Relaxed crystal structures

LiHo3Se4 (I4/mmm), relaxed in r2SCAN:
{"group": "I4/mmm", "cell": {"a": 5.668, "c": 11.349}, "sites": [["Li", "2a", 0, 0, 0], ["Ho", "2b", 0, 0, 0.5], ["Ho", "4d", 0, 0.5, 0.25], ["Se", "4c", 0, 0.5, 0], ["Se", "4e", 0, 0, 0.2438]]}

MgCr3Se4 (I4/mmm), relaxed in r2SCAN:
{"group": "I4/mmm", "cell": {"a": 5.377, "c": 10.659}, "sites": [["Mg", "2a", 0, 0, 0], ["Cr", "2b", 0, 0, 0.5], ["Cr", "4d", 0, 0.5, 0.25], ["Se", "4c", 0, 0.5, 0], ["Se", "4e", 0, 0, 0.2549]]}

CaHo2MgSe4 (I4/mmm), relaxed in r2SCAN:
{"group": "I4/mmm", "cell": {"a": 5.71, "c": 11.407}, "sites": [["Mg", "2a", 0, 0, 0], ["Ca", "2b", 0, 0, 0.5], ["Ho", "4d", 0, 0.5, 0.25], ["Se", "4c", 0, 0.5, 0], ["Se", "4e", 0, 0, 0.238]]}

MgPd3S4 (I4/mmm), relaxed in r2SCAN:
{"group": "I4/mmm", "cell": {"a": 5.071, "c": 10.145}, "sites": [["Mg", "2a", 0, 0, 0], ["Pd", "2b", 0, 0, 0.5], ["Pd", "4d", 0, 0.5, 0.25], ["S", "4c", 0, 0.5, 0], ["S", "4e", 0, 0, 0.2612]]}

SrCaHo2Sb2Se2 (I4/mmm), relaxed in r2SCAN:
{"group": "I4/mmm", "cell": {"a": 6.123, "c": 12.38}, "sites": [["Ca", "2a", 0, 0, 0], ["Sr", "2b", 0, 0, 0.5], ["Ho", "4d", 0, 0.5, 0.25], ["Se", "4c", 0, 0.5, 0], ["Sb", "4e", 0, 0, 0.2445]]}

SrCaSc2Sb2S2 (I4/mmm), relaxed in r2SCAN:
{"group": "I4/mmm", "cell": {"a": 5.815, "c": 12.249}, "sites": [["Ca", "2a", 0, 0, 0], ["Sr", "2b", 0, 0, 0.5], ["Sc", "4d", 0, 0.5, 0.25], ["S", "4c", 0, 0.5, 0], ["Sb", "4e", 0, 0, 0.2445]]}

SrCaLa2Sb2Te2 (I4/mmm), relaxed in r2SCAN:
{"group": "I4/mmm", "cell": {"a": 6.549, "c": 13.153}, "sites": [["Ca", "2a", 0, 0, 0], ["Sr", "2b", 0, 0, 0.5], ["La", "4d", 0, 0.5, 0.25], ["Te", "4c", 0, 0.5, 0], ["Sb", "4e", 0, 0, 0.2444]]}

LaPrHo2Sb2Se2 (I4/mmm), relaxed in r2SCAN:
{"group": "I4/mmm", "cell": {"a": 6.091, "c": 12.432}, "sites": [["Pr", "2a", 0, 0, 0], ["La", "2b", 0, 0, 0.5], ["Ho", "4d", 0, 0.5, 0.25], ["Se", "4c", 0, 0.5, 0], ["Sb", "4e", 0, 0, 0.2493]]}

LaPrHo2Sb2Se2 (I4/mmm), relaxed in PBEsol:
{"group": "I4/mmm", "cell": {"a": 6.013, "c": 12.257}, "sites": [["Pr", "2a", 0, 0, 0], ["La", "2b", 0, 0, 0.5], ["Ho", "4d", 0, 0.5, 0.25], ["Se", "4c", 0, 0.5, 0], ["Sb", "4e", 0, 0, 0.2495]]}

MgCdTeS (I4/mmm), relaxed in r2SCAN:
{"group": "I4/mmm", "cell": {"a": 4.904, "c": 19.998}, "sites": [["Mg", "2a", 0, 0, 0], ["Mg", "2b", 0, 0, 0.5], ["Cd", "4d", 0, 0.5, 0.25], ["S", "4c", 0, 0.5, 0], ["Te", "4e", 0, 0, 0.1698]]}

CdScTeS (I4/mmm), relaxed in r2SCAN:
{"group": "I4/mmm", "cell": {"a": 5.108, "c": 17.779}, "sites": [["Sc", "2a", 0, 0, 0], ["Sc", "2b", 0, 0, 0.5], ["Cd", "4d", 0, 0.5, 0.25], ["S", "4c", 0, 0.5, 0], ["Te", "4e", 0, 0, 0.1709]]}

SrCaSn2Se2S2 (I4/mmm), relaxed in r2SCAN:
{"group": "I4/mmm", "cell": {"a": 5.956, "c": 11.95}, "sites": [["Ca", "2a", 0, 0, 0], ["Sr", "2b", 0, 0, 0.5], ["Sn", "4d", 0, 0.5, 0.25], ["S", "4c", 0, 0.5, 0], ["Se", "4e", 0, 0, 0.2435]]}
